Relaxed structures from a DFT study of Se on Mo's site in free-standing monolayer 2H-MoSe2

They can include metastable forms and reference structures, such as a clean host or a free molecule. Learned potentials proposed many of the starting structures, and made any amorphous part.

A slab (Mo35Se73, charge +1, net moment 3 μB), relaxed in HSE06:
108
Lattice="19.6876 0 0 -9.8438 17.05 0 0 0 19" pbc="T T F"
Se 3.31 1.91 7.841
Se 6.581 1.902 7.846
Se 9.846 1.899 7.845
Se 13.114 1.896 7.85
Se -0.04 2.087 7.78
Se 4.938 4.748 7.846
Se 8.212 4.741 7.845
Se 11.485 4.74 7.848
Se 14.759 4.746 7.847
Se -1.651 4.813 7.825
Se 1.662 4.785 7.844
Se -3.285 7.595 7.845
Se 0.005 7.601 7.845
Se 3.288 7.591 7.843
Se 6.568 7.577 7.845
Se 9.847 7.577 7.847
Se 13.126 7.578 7.846
Se -4.909 10.408 7.845
Se -1.637 10.422 7.845
Se 1.637 10.42 7.844
Se 4.911 10.405 7.843
Se 8.2 10.409 7.849
Se 11.49 10.409 7.848
Se -6.501 13.214 7.825
Se 3.259 13.248 7.848
Se 6.5 13.218 7.813
Se -3.259 13.254 7.845
Se -0.001 13.257 7.844
Se -8.055 15.973 7.781
Se -4.867 16.096 7.843
Se -1.625 16.101 7.843
Se 1.624 16.1 7.844
Se 4.854 16.07 7.813
Se 16.396 1.893 7.869
Se 9.838 13.253 7.868
Se 8.122 16.056 7.97
Mo 6.594 0.003 9.499
Mo 9.843 0.005 9.499
Se 0.683 0.394 9.503
Mo 8.213 2.849 9.499
Mo 11.48 2.844 9.499
Mo 1.673 2.916 9.499
Mo 4.943 2.853 9.499
Mo 14.75 2.854 9.499
Mo -1.678 2.968 9.5
Mo -3.289 5.711 9.5
Mo 0.005 5.715 9.5
Mo 3.299 5.707 9.499
Mo 6.574 5.688 9.499
Mo 9.847 5.685 9.499
Mo 13.124 5.689 9.499
Mo -4.921 8.526 9.5
Mo -1.64 8.535 9.5
Mo 1.646 8.534 9.499
Mo 4.925 8.521 9.499
Mo 8.203 8.52 9.499
Mo 11.489 8.521 9.499
Mo -6.542 11.347 9.5
Mo 9.846 11.347 9.499
Mo -3.272 11.362 9.5
Mo 0 11.367 9.499
Mo 3.273 11.355 9.499
Mo 6.541 11.35 9.498
Mo -8.112 14.113 9.5
Mo 8.101 14.094 9.498
Mo -4.892 14.198 9.5
Mo -1.629 14.208 9.499
Mo 1.627 14.207 9.499
Mo 4.898 14.194 9.499
Mo -6.479 17.04 9.499
Mo 3.257 17.04 9.499
Mo 6.413 17.019 9.499
Se 8.124 16.056 11.025
Se 13.114 1.896 11.149
Se 16.396 1.892 11.13
Se 8.199 10.409 11.148
Se 3.259 13.248 11.149
Se 9.836 13.253 11.129
Se 3.312 1.911 11.157
Se 6.581 1.902 11.151
Se 9.846 1.9 11.153
Se -0.039 2.089 11.22
Se 4.938 4.747 11.151
Se 8.212 4.741 11.152
Se 11.485 4.739 11.151
Se 14.759 4.746 11.152
Se -1.651 4.813 11.175
Se 1.663 4.786 11.154
Se -3.285 7.595 11.154
Se 0.005 7.601 11.154
Se 3.288 7.591 11.155
Se 6.568 7.577 11.152
Se 9.847 7.577 11.151
Se 13.125 7.578 11.153
Se -4.909 10.408 11.155
Se -1.636 10.422 11.154
Se 1.637 10.42 11.154
Se 4.911 10.405 11.154
Se 11.49 10.409 11.151
Se -6.501 13.215 11.175
Se 6.501 13.219 11.183
Se -3.258 13.254 11.154
Se 0 13.257 11.155
Se -8.054 15.973 11.22
Se -4.866 16.097 11.155
Se -1.625 16.102 11.155
Se 1.624 16.1 11.154
Se 4.855 16.07 11.184

A slab (Mo35Se73, charge +1, net moment 1 μB), relaxed in HSE06:
108
Lattice="19.6876 0 0 -9.8438 17.05 0 0 0 19" pbc="T T F"
Se 3.311 1.911 7.835
Se 6.583 1.905 7.839
Se 9.852 1.901 7.836
Se 13.122 1.894 7.834
Se -0.04 2.088 7.805
Se 4.941 4.749 7.839
Se 8.216 4.743 7.835
Se 11.489 4.74 7.836
Se 14.763 4.736 7.84
Se -1.651 4.821 7.819
Se 1.665 4.784 7.834
Se -3.287 7.595 7.833
Se 0.006 7.601 7.836
Se 3.289 7.59 7.832
Se 6.572 7.582 7.836
Se 9.85 7.58 7.836
Se 13.125 7.578 7.834
Se -4.91 10.406 7.833
Se -1.638 10.42 7.833
Se 1.635 10.42 7.833
Se 4.908 10.405 7.832
Se 8.202 10.417 7.834
Se 11.483 10.418 7.84
Se -6.493 13.209 7.819
Se 3.254 13.245 7.832
Se 6.503 13.212 7.822
Se -3.258 13.254 7.836
Se -0.002 13.256 7.833
Se -8.054 15.97 7.804
Se 8.07 16.026 7.842
Se -4.868 16.099 7.834
Se -1.626 16.103 7.832
Se 1.622 16.098 7.832
Se 4.85 16.076 7.822
Se 16.421 1.881 7.864
Se 9.84 13.282 7.864
Mo 6.593 0.004 9.49
Mo 9.842 0.003 9.488
Se 0.644 0.371 9.508
Mo 11.49 2.846 9.488
Mo 14.759 2.837 9.489
Mo 1.68 2.918 9.496
Mo 4.945 2.855 9.492
Mo 8.217 2.852 9.489
Mo -1.669 2.972 9.493
Mo -3.287 5.712 9.489
Mo 0.007 5.715 9.491
Mo 3.3 5.707 9.49
Mo 6.578 5.69 9.489
Mo 9.851 5.688 9.488
Mo 13.127 5.688 9.488
Mo -4.923 8.524 9.488
Mo -1.642 8.534 9.489
Mo 1.647 8.533 9.489
Mo 4.924 8.521 9.488
Mo 8.21 8.528 9.488
Mo 11.49 8.525 9.488
Mo -6.54 11.347 9.489
Mo 6.543 11.337 9.488
Mo -3.274 11.361 9.489
Mo -0.003 11.365 9.488
Mo 3.269 11.357 9.488
Mo 9.836 11.364 9.489
Mo -8.103 14.119 9.493
Mo -4.891 14.198 9.491
Mo -1.63 14.209 9.489
Mo 1.626 14.202 9.488
Mo 4.88 14.184 9.487
Mo 8.099 14.17 9.486
Mo -6.476 17.046 9.496
Mo 3.245 17.048 9.488
Mo 6.477 16.981 9.486
Se 6.586 1.905 11.142
Se 9.853 1.901 11.14
Se 13.121 1.894 11.143
Se 16.419 1.879 11.115
Se 8.217 4.744 11.142
Se 11.489 4.74 11.14
Se 14.763 4.736 11.137
Se 1.666 4.789 11.149
Se 4.943 4.751 11.142
Se -3.287 7.595 11.144
Se 0.006 7.603 11.143
Se 3.29 7.592 11.145
Se 6.573 7.582 11.14
Se 9.85 7.58 11.14
Se 13.125 7.578 11.142
Se -4.909 10.405 11.144
Se -1.638 10.421 11.144
Se 1.635 10.42 11.143
Se 4.908 10.405 11.144
Se 8.201 10.416 11.143
Se 11.483 10.417 11.137
Se 3.254 13.245 11.143
Se -3.256 13.253 11.143
Se -0.001 13.256 11.143
Se 9.837 13.281 11.115
Se 8.083 16.034 11.112
Se -4.862 16.098 11.15
Se -1.624 16.103 11.145
Se 1.622 16.097 11.144
Se 3.314 1.913 11.154
Se -0.041 2.103 11.196
Se -1.653 4.825 11.164
Se -6.491 13.206 11.164
Se 6.503 13.213 11.153
Se -8.042 15.962 11.196
Se 4.851 16.076 11.152

A slab (Mo35Se73, net moment 2 μB), relaxed in HSE06:
108
Lattice="19.6876 0 0 -9.8438 17.05 0 0 0 19" pbc="T T F"
Se 3.303 1.906 7.844
Se 6.579 1.901 7.85
Se -0.033 2.072 7.782
Se 4.936 4.746 7.85
Se 8.214 4.742 7.849
Se -1.648 4.813 7.821
Se 1.657 4.779 7.848
Se -3.286 7.593 7.848
Se 0.003 7.6 7.847
Se 3.284 7.588 7.845
Se 13.126 7.578 7.85
Se -4.912 10.409 7.848
Se -1.641 10.42 7.846
Se 1.632 10.418 7.846
Se 4.905 10.405 7.846
Se 8.201 10.42 7.85
Se -6.501 13.217 7.821
Se 3.249 13.242 7.845
Se 6.5 13.218 7.839
Se -3.261 13.253 7.847
Se -0.006 13.254 7.847
Se -8.067 15.985 7.783
Se 8.066 16.024 7.838
Se -4.876 16.095 7.848
Se -1.629 16.1 7.846
Se 1.621 16.095 7.847
Se 4.853 16.07 7.839
Se 9.851 1.898 7.85
Se 13.126 1.892 7.851
Se 16.42 1.863 7.88
Se 11.49 4.738 7.851
Se 14.768 4.735 7.853
Se 6.569 7.581 7.85
Se 9.849 7.581 7.851
Se 11.484 10.421 7.853
Se 9.823 13.288 7.88
Mo 6.588 0.002 9.5
Mo 9.839 0 9.501
Se 0.621 0.358 9.502
Mo 8.214 2.849 9.5
Mo 11.488 2.843 9.501
Mo 14.763 2.84 9.501
Mo 1.668 2.907 9.5
Mo 4.939 2.851 9.5
Mo -1.662 2.978 9.5
Mo -3.284 5.709 9.501
Mo 0.003 5.715 9.501
Mo 3.296 5.704 9.5
Mo 6.574 5.688 9.5
Mo 9.85 5.687 9.501
Mo 13.129 5.686 9.501
Mo -4.921 8.526 9.501
Mo -1.642 8.534 9.501
Mo 1.643 8.532 9.501
Mo 4.92 8.52 9.5
Mo 8.206 8.527 9.501
Mo 11.489 8.527 9.501
Mo 6.536 11.339 9.501
Mo -6.542 11.352 9.501
Mo -3.274 11.361 9.501
Mo -0.006 11.363 9.501
Mo 3.264 11.354 9.501
Mo 9.841 11.364 9.501
Mo -8.098 14.121 9.501
Mo -4.893 14.195 9.501
Mo -1.633 14.207 9.501
Mo 1.622 14.199 9.501
Mo 4.874 14.18 9.501
Mo 8.098 14.164 9.501
Mo -6.491 17.041 9.5
Mo 3.245 17.04 9.501
Mo 6.473 16.98 9.501
Se 16.421 1.863 11.121
Se 14.768 4.735 11.15
Se 11.484 10.421 11.15
Se 9.823 13.288 11.122
Se 3.303 1.907 11.156
Se 6.578 1.902 11.15
Se 9.85 1.898 11.151
Se 13.125 1.892 11.152
Se -0.033 2.072 11.218
Se 4.936 4.746 11.15
Se 8.213 4.742 11.152
Se 11.49 4.738 11.151
Se -1.648 4.813 11.181
Se 1.657 4.778 11.152
Se -3.286 7.593 11.155
Se 0.003 7.6 11.155
Se 3.285 7.588 11.155
Se 6.569 7.581 11.151
Se 9.848 7.581 11.15
Se 13.126 7.578 11.152
Se -4.912 10.409 11.155
Se -1.64 10.42 11.156
Se 1.632 10.418 11.155
Se 4.905 10.405 11.155
Se 8.201 10.42 11.151
Se -6.501 13.217 11.181
Se 3.249 13.242 11.157
Se 6.501 13.217 11.163
Se -3.261 13.253 11.155
Se -0.006 13.254 11.155
Se -8.067 15.986 11.218
Se 8.068 16.023 11.163
Se -4.876 16.096 11.153
Se -1.63 16.101 11.156
Se 1.62 16.095 11.156
Se 4.854 16.07 11.163

A slab (Mo35Se73), relaxed in HSE06:
108
Lattice="19.6876 0 0 -9.8438 17.05 0 0 0 19" pbc="T T F"
Se 3.299 1.904 7.849
Se 6.576 1.9 7.849
Se 9.848 1.897 7.849
Se 13.121 1.891 7.848
Se -0.04 2.084 7.795
Se 4.934 4.745 7.849
Se 8.21 4.74 7.848
Se 11.486 4.737 7.848
Se -1.654 4.814 7.829
Se 1.657 4.788 7.842
Se -3.288 7.595 7.843
Se 0.002 7.602 7.845
Se 3.285 7.591 7.844
Se 6.567 7.58 7.849
Se 9.846 7.578 7.848
Se 13.124 7.577 7.848
Se -4.91 10.405 7.843
Se -1.64 10.42 7.844
Se 1.633 10.42 7.844
Se 4.905 10.407 7.843
Se 8.199 10.417 7.848
Se -6.502 13.211 7.829
Se 3.254 13.245 7.843
Se 6.508 13.219 7.84
Se -3.26 13.25 7.845
Se -0.004 13.254 7.844
Se -8.058 15.973 7.795
Se -4.868 16.091 7.842
Se -1.628 16.099 7.844
Se 1.621 16.094 7.843
Se 4.858 16.076 7.84
Se 16.41 1.872 7.871
Se 14.763 4.737 7.851
Se 11.484 10.416 7.851
Se 9.826 13.275 7.871
Se 8.093 16.039 7.862
Mo 6.589 -0.001 9.499
Mo 9.841 -0.001 9.499
Se 0.648 0.374 9.501
Mo 8.211 2.846 9.499
Mo 11.485 2.844 9.499
Mo 14.76 2.84 9.499
Mo 1.66 2.925 9.5
Mo 4.938 2.851 9.499
Mo -1.678 2.961 9.499
Mo -3.291 5.716 9.499
Mo 0.005 5.718 9.499
Mo 3.294 5.707 9.499
Mo 6.571 5.688 9.499
Mo 9.847 5.685 9.499
Mo 13.125 5.685 9.499
Mo -4.921 8.525 9.499
Mo -1.644 8.534 9.499
Mo 1.642 8.534 9.499
Mo 4.92 8.523 9.499
Mo 8.206 8.524 9.499
Mo 11.486 8.523 9.499
Mo -6.539 11.342 9.499
Mo 6.535 11.337 9.499
Mo -3.275 11.359 9.499
Mo -0.005 11.364 9.499
Mo 3.266 11.356 9.499
Mo 9.839 11.362 9.499
Mo -8.118 14.116 9.499
Mo -4.889 14.194 9.499
Mo -1.632 14.205 9.499
Mo 1.624 14.2 9.499
Mo 4.879 14.183 9.499
Mo 8.115 14.171 9.499
Mo -6.48 17.025 9.5
Mo 3.242 17.041 9.499
Mo 6.486 16.992 9.499
Se 6.577 1.9 11.149
Se 9.849 1.897 11.149
Se 13.121 1.891 11.149
Se 16.41 1.872 11.127
Se 4.934 4.745 11.149
Se 11.486 4.737 11.149
Se 14.763 4.737 11.147
Se 6.567 7.58 11.149
Se 9.846 7.578 11.149
Se 13.124 7.577 11.15
Se 8.198 10.417 11.149
Se 11.484 10.416 11.147
Se 9.826 13.275 11.127
Se 8.094 16.039 11.134
Se 3.299 1.905 11.15
Se -0.04 2.085 11.205
Se 8.211 4.74 11.15
Se -1.654 4.814 11.169
Se 1.657 4.789 11.157
Se -3.288 7.595 11.154
Se 0.001 7.602 11.153
Se 3.285 7.591 11.154
Se -4.91 10.405 11.154
Se -1.64 10.42 11.153
Se 1.633 10.42 11.154
Se 4.905 10.407 11.155
Se -6.502 13.21 11.169
Se 3.254 13.245 11.154
Se 6.508 13.219 11.158
Se -3.259 13.25 11.153
Se -0.003 13.254 11.154
Se -8.057 15.972 11.205
Se -4.868 16.091 11.157
Se -1.627 16.099 11.154
Se 1.621 16.094 11.155
Se 4.859 16.076 11.158

A slab (Mo35Se73, charge +2), relaxed in HSE06:
108
Lattice="19.6876 0 0 -9.8438 17.05 0 0 0 19" pbc="T T F"
Se 3.326 1.912 7.837
Se 13.11 1.887 7.847
Se 16.42 1.883 7.843
Se -0.029 2.103 7.79
Se 4.949 4.749 7.849
Se 14.755 4.737 7.842
Se -1.649 4.836 7.801
Se 1.674 4.783 7.836
Se -3.292 7.6 7.843
Se 0.006 7.606 7.84
Se 3.291 7.59 7.837
Se 6.578 7.579 7.846
Se 13.12 7.581 7.849
Se -1.642 10.425 7.849
Se 1.632 10.421 7.845
Se 4.911 10.406 7.844
Se -6.487 13.202 7.845
Se 6.513 13.234 7.838
Se -8.046 15.942 7.819
Se 4.796 16.056 7.822
Se 6.592 1.903 7.858
Se 9.851 1.898 7.86
Se 8.22 4.741 7.851
Se 11.485 4.737 7.854
Se 9.852 7.58 7.857
Se -4.917 10.41 7.861
Se 8.213 10.42 7.852
Se 11.476 10.425 7.874
Se 3.247 13.243 7.852
Se -3.258 13.255 7.864
Se -0.006 13.259 7.856
Se 9.831 13.302 7.928
Se 8.038 16.042 7.889
Se -4.862 16.097 7.859
Se -1.623 16.103 7.859
Se 1.615 16.1 7.863
Mo 6.435 16.961 9.441
Mo 3.368 0.007 9.51
Mo 6.596 0.005 9.515
Mo 9.84 0.006 9.519
Mo 13.096 0 9.516
Se 0.652 0.374 9.492
Mo 11.49 2.842 9.51
Mo 14.756 2.831 9.484
Mo 1.691 2.909 9.494
Mo 4.948 2.855 9.505
Mo 8.22 2.853 9.511
Mo -1.66 2.992 9.476
Mo -3.284 5.702 9.488
Mo 0.005 5.711 9.488
Mo 3.303 5.707 9.497
Mo 6.582 5.69 9.503
Mo 9.851 5.686 9.508
Mo 13.128 5.689 9.501
Mo -1.642 8.533 9.499
Mo 1.649 8.53 9.496
Mo 4.927 8.516 9.495
Mo 8.207 8.529 9.505
Mo 11.491 8.523 9.513
Mo 14.76 8.52 9.507
Mo 6.549 11.34 9.499
Mo -6.546 11.354 9.524
Mo -3.273 11.359 9.514
Mo -0.004 11.363 9.507
Mo 3.268 11.353 9.503
Mo 9.83 11.362 9.529
Mo -8.08 14.114 9.532
Mo -4.894 14.197 9.522
Mo -1.63 14.211 9.517
Mo 1.623 14.201 9.513
Mo 4.879 14.182 9.508
Mo 8.063 14.142 9.576
Se 16.436 1.863 11.086
Se 14.767 4.726 11.14
Se 1.665 4.784 11.15
Se 0.007 7.596 11.148
Se 8.064 15.987 11.133
Se 3.317 1.921 11.169
Se 6.586 1.909 11.163
Se 9.853 1.906 11.169
Se 13.132 1.902 11.163
Se -0.062 2.1 11.18
Se 8.216 4.747 11.164
Se 11.492 4.741 11.158
Se -1.652 4.826 11.164
Se 4.943 4.754 11.154
Se -3.285 7.584 11.152
Se 3.291 7.589 11.154
Se 6.57 7.58 11.155
Se 9.847 7.577 11.161
Se 13.127 7.571 11.165
Se -4.908 10.398 11.17
Se -1.636 10.413 11.164
Se 1.636 10.412 11.159
Se 4.908 10.396 11.152
Se 8.191 10.409 11.167
Se 11.481 10.409 11.172
Se -6.48 13.204 11.209
Se 3.249 13.238 11.164
Se 6.461 13.173 11.195
Se -3.254 13.251 11.172
Se -0.002 13.25 11.17
Se 9.846 13.279 11.17
Se -8.039 15.974 11.21
Se -4.865 16.107 11.173
Se -1.625 16.104 11.177
Se 1.624 16.098 11.171
Se 4.874 16.072 11.178

A slab (Mo35Se73, charge -1, net moment 1 μB), relaxed in r2SCAN+rVV10:
108
Lattice="19.822 0 0 -9.911 17.1663 0 0 0 19" pbc="T T F"
Se 3.308 1.909 7.85
Se 6.616 1.91 7.844
Se 9.916 1.908 7.845
Se 13.214 1.903 7.846
Se -0.047 2.09 7.777
Se -1.663 4.844 7.822
Se 1.663 4.821 7.836
Se 4.962 4.774 7.844
Se 8.265 4.771 7.844
Se 11.568 4.769 7.845
Se 14.87 4.769 7.848
Se -3.307 7.648 7.839
Se 3.306 7.643 7.84
Se 6.611 7.632 7.845
Se 9.915 7.631 7.845
Se 13.217 7.629 7.845
Se 0.001 7.657 7.839
Se -4.941 10.478 7.839
Se -1.648 10.493 7.84
Se 1.646 10.493 7.84
Se 4.941 10.482 7.838
Se 8.255 10.49 7.846
Se 11.566 10.49 7.848
Se -6.549 13.304 7.824
Se -3.28 13.339 7.84
Se -0.001 13.345 7.84
Se 3.282 13.339 7.84
Se 6.566 13.32 7.839
Se -8.127 16.081 7.778
Se -4.905 16.195 7.836
Se -1.639 16.207 7.841
Se 1.637 16.203 7.839
Se 4.906 16.191 7.838
Se 16.524 1.884 7.865
Se 9.895 13.362 7.863
Se 8.17 16.16 7.852
Se 0.656 0.38 9.5
Mo 1.652 2.948 9.5
Mo 4.966 2.867 9.5
Mo 8.265 2.863 9.501
Mo 11.564 2.861 9.501
Mo 14.864 2.858 9.501
Mo -1.695 2.982 9.501
Mo 3.314 5.745 9.5
Mo 6.613 5.725 9.501
Mo 9.916 5.723 9.501
Mo 13.218 5.724 9.501
Mo -3.306 5.758 9.501
Mo 0.003 5.763 9.501
Mo -4.951 8.585 9.501
Mo -1.653 8.596 9.501
Mo 1.653 8.595 9.501
Mo 4.953 8.583 9.501
Mo 8.261 8.582 9.501
Mo 11.567 8.582 9.501
Mo -6.577 11.423 9.501
Mo -3.294 11.436 9.501
Mo -0.003 11.443 9.501
Mo 3.29 11.435 9.501
Mo 6.579 11.419 9.501
Mo 9.908 11.441 9.501
Mo -8.182 14.206 9.501
Mo -4.92 14.288 9.501
Mo -1.642 14.3 9.501
Mo 1.638 14.297 9.501
Mo 4.919 14.284 9.501
Mo 8.193 14.275 9.501
Mo -6.533 17.122 9.5
Mo 6.548 17.116 9.501
Mo -3.28 17.163 9.501
Mo -0.002 17.163 9.501
Mo 3.269 17.154 9.501
Se 16.524 1.884 11.137
Se 9.895 13.363 11.139
Se 8.171 16.16 11.148
Se 3.307 1.91 11.15
Se 6.615 1.91 11.156
Se 9.915 1.908 11.157
Se 13.214 1.903 11.157
Se -0.046 2.089 11.223
Se -1.663 4.844 11.179
Se 1.663 4.821 11.165
Se 4.962 4.774 11.156
Se 8.265 4.771 11.157
Se 11.567 4.769 11.157
Se 14.87 4.769 11.155
Se -3.306 7.648 11.164
Se 3.306 7.643 11.161
Se 6.611 7.632 11.157
Se 9.915 7.631 11.157
Se 13.217 7.629 11.158
Se 0.002 7.656 11.162
Se -4.941 10.478 11.164
Se -1.648 10.493 11.163
Se 1.646 10.493 11.162
Se 4.941 10.482 11.164
Se 8.255 10.49 11.156
Se 11.566 10.491 11.155
Se -6.55 13.304 11.178
Se -3.281 13.339 11.163
Se -0.001 13.345 11.163
Se 3.282 13.339 11.162
Se 6.566 13.32 11.163
Se -8.127 16.081 11.222
Se -4.906 16.196 11.165
Se -1.64 16.208 11.161
Se 1.637 16.203 11.164
Se 4.907 16.191 11.164

A slab (Mo35Se73, charge -1, net moment 1 μB), relaxed in HSE06:
108
Lattice="19.6876 0 0 -9.8438 17.05 0 0 0 19" pbc="T T F"
Se -0.036 2.073 7.785
Se -1.648 4.813 7.826
Se 1.655 4.788 7.844
Se -3.282 7.597 7.846
Se 0.004 7.605 7.846
Se 3.285 7.592 7.847
Se -4.906 10.409 7.846
Se -1.636 10.422 7.846
Se 1.635 10.422 7.846
Se 4.906 10.409 7.845
Se -6.5 13.216 7.827
Se 3.258 13.247 7.846
Se 6.514 13.225 7.841
Se -3.256 13.251 7.846
Se -0.001 13.255 7.846
Se -8.067 15.982 7.786
Se -4.87 16.089 7.844
Se -1.627 16.099 7.847
Se 1.624 16.094 7.845
Se 4.866 16.079 7.841
Se 3.292 1.901 7.854
Se 6.575 1.899 7.851
Se 9.85 1.897 7.852
Se 13.125 1.891 7.853
Se 16.414 1.871 7.874
Se 4.932 4.744 7.851
Se 8.212 4.741 7.851
Se 11.491 4.739 7.852
Se 14.771 4.738 7.855
Se 6.568 7.582 7.851
Se 9.85 7.582 7.852
Se 13.129 7.58 7.851
Se 8.2 10.421 7.853
Se 11.489 10.423 7.855
Se 9.827 13.277 7.873
Se 8.109 16.048 7.867
Mo 6.589 -0.002 9.5
Mo 9.842 -0.002 9.501
Se 0.644 0.372 9.5
Mo 4.936 2.85 9.5
Mo 8.211 2.846 9.5
Mo 11.487 2.844 9.5
Mo 14.763 2.841 9.501
Mo 1.653 2.926 9.5
Mo -1.676 2.969 9.5
Mo -3.281 5.72 9.501
Mo 0.007 5.724 9.5
Mo 3.293 5.708 9.5
Mo 6.571 5.688 9.5
Mo 9.85 5.687 9.5
Mo 13.13 5.687 9.501
Mo -4.915 8.529 9.501
Mo -1.64 8.538 9.501
Mo 1.643 8.537 9.5
Mo 4.92 8.524 9.5
Mo 8.207 8.525 9.5
Mo 11.491 8.527 9.5
Mo -6.531 11.349 9.501
Mo 6.533 11.341 9.5
Mo -3.27 11.361 9.501
Mo -0.002 11.366 9.501
Mo 3.267 11.357 9.501
Mo 9.842 11.364 9.5
Mo -8.113 14.113 9.5
Mo -4.884 14.195 9.5
Mo -1.629 14.204 9.501
Mo 1.625 14.2 9.501
Mo 4.881 14.185 9.501
Mo 8.122 14.172 9.5
Mo -6.484 17.018 9.5
Mo 3.244 17.037 9.501
Mo 6.491 16.995 9.501
Se 3.292 1.901 11.146
Se 6.574 1.899 11.149
Se 9.85 1.897 11.149
Se 13.125 1.891 11.149
Se 16.414 1.871 11.127
Se 4.932 4.744 11.149
Se 8.212 4.741 11.15
Se 11.491 4.739 11.149
Se 14.771 4.738 11.147
Se 6.568 7.582 11.149
Se 9.85 7.582 11.149
Se 8.2 10.421 11.148
Se 11.489 10.423 11.146
Se 9.827 13.277 11.128
Se 8.11 16.048 11.134
Se -0.036 2.073 11.215
Se -1.648 4.813 11.175
Se 1.655 4.788 11.156
Se -3.282 7.597 11.156
Se 0.004 7.605 11.155
Se 3.285 7.592 11.154
Se 13.129 7.58 11.15
Se -4.906 10.409 11.156
Se -1.636 10.422 11.155
Se 1.635 10.422 11.155
Se 4.906 10.409 11.156
Se -6.5 13.217 11.174
Se 3.258 13.247 11.155
Se 6.514 13.224 11.16
Se -3.257 13.251 11.155
Se -0.001 13.255 11.155
Se -8.068 15.983 11.214
Se -4.871 16.09 11.156
Se -1.627 16.099 11.154
Se 1.624 16.094 11.156
Se 4.866 16.079 11.16

A slab (Mo35Se73, charge -2), relaxed in r2SCAN+rVV10:
108
Lattice="19.822 0 0 -9.911 17.1663 0 0 0 19" pbc="T T F"
Se 6.607 1.906 7.846
Se 9.913 1.905 7.846
Se 13.217 1.902 7.847
Se -0.06 2.072 7.778
Se -1.662 4.84 7.814
Se 1.656 4.814 7.838
Se 4.955 4.769 7.846
Se 8.262 4.769 7.846
Se 11.568 4.768 7.847
Se 14.874 4.771 7.849
Se -3.303 7.648 7.839
Se 3.303 7.642 7.841
Se 6.607 7.631 7.846
Se 9.914 7.633 7.847
Se 13.219 7.631 7.845
Se 0 7.654 7.84
Se -4.939 10.481 7.839
Se -1.647 10.493 7.839
Se 1.647 10.493 7.84
Se 4.943 10.487 7.84
Se 8.256 10.493 7.847
Se 11.57 10.493 7.849
Se -6.552 13.307 7.815
Se -3.283 13.339 7.84
Se 0 13.345 7.84
Se 3.285 13.34 7.839
Se 6.579 13.336 7.842
Se -8.146 16.078 7.776
Se -4.915 16.192 7.838
Se -1.641 16.205 7.841
Se 1.643 16.203 7.84
Se 4.927 16.194 7.841
Se 8.178 16.165 7.826
Se 3.291 1.9 7.853
Se 16.521 1.886 7.864
Se 9.896 13.361 7.862
Se 0.622 0.359 9.5
Mo 1.637 2.941 9.5
Mo 4.955 2.861 9.5
Mo 8.26 2.86 9.501
Mo 11.562 2.86 9.501
Mo 14.866 2.86 9.501
Mo -1.707 2.99 9.501
Mo 3.307 5.743 9.501
Mo 6.607 5.722 9.501
Mo 9.914 5.723 9.501
Mo 13.22 5.726 9.501
Mo -3.295 5.759 9.501
Mo -0.003 5.759 9.501
Mo -4.948 8.587 9.501
Mo -1.652 8.598 9.501
Mo 1.65 8.595 9.501
Mo 4.951 8.584 9.501
Mo 8.259 8.582 9.501
Mo 11.57 8.583 9.501
Mo -6.571 11.432 9.501
Mo -3.291 11.436 9.501
Mo -0.002 11.443 9.501
Mo 3.29 11.437 9.501
Mo 6.58 11.428 9.501
Mo 9.911 11.441 9.501
Mo -8.179 14.192 9.501
Mo -4.926 14.283 9.501
Mo -1.643 14.297 9.501
Mo 1.639 14.296 9.501
Mo 4.922 14.285 9.501
Mo 8.215 14.27 9.501
Mo -6.546 17.113 9.5
Mo 3.277 17.15 9.501
Mo 6.555 17.14 9.501
Mo -3.284 17.158 9.501
Mo -0.002 17.161 9.501
Se 3.291 1.9 11.148
Se 16.521 1.887 11.138
Se 9.896 13.36 11.139
Se 6.607 1.906 11.155
Se 9.913 1.905 11.155
Se 13.216 1.902 11.155
Se -0.06 2.071 11.222
Se -1.662 4.84 11.188
Se 1.656 4.814 11.163
Se 4.955 4.769 11.155
Se 8.262 4.769 11.156
Se 11.568 4.768 11.154
Se 14.874 4.771 11.153
Se -3.303 7.648 11.162
Se 3.303 7.642 11.16
Se 6.608 7.631 11.155
Se 9.914 7.633 11.155
Se 13.219 7.631 11.157
Se 0 7.654 11.161
Se -4.939 10.481 11.162
Se -1.647 10.493 11.163
Se 1.647 10.493 11.161
Se 4.943 10.487 11.162
Se 8.256 10.493 11.154
Se 11.57 10.493 11.153
Se -6.552 13.307 11.186
Se -3.283 13.339 11.161
Se 0 13.345 11.161
Se 3.285 13.34 11.163
Se 6.579 13.336 11.16
Se -8.147 16.078 11.224
Se -4.915 16.192 11.163
Se -1.642 16.205 11.16
Se 1.643 16.203 11.162
Se 4.927 16.194 11.161
Se 8.179 16.165 11.176
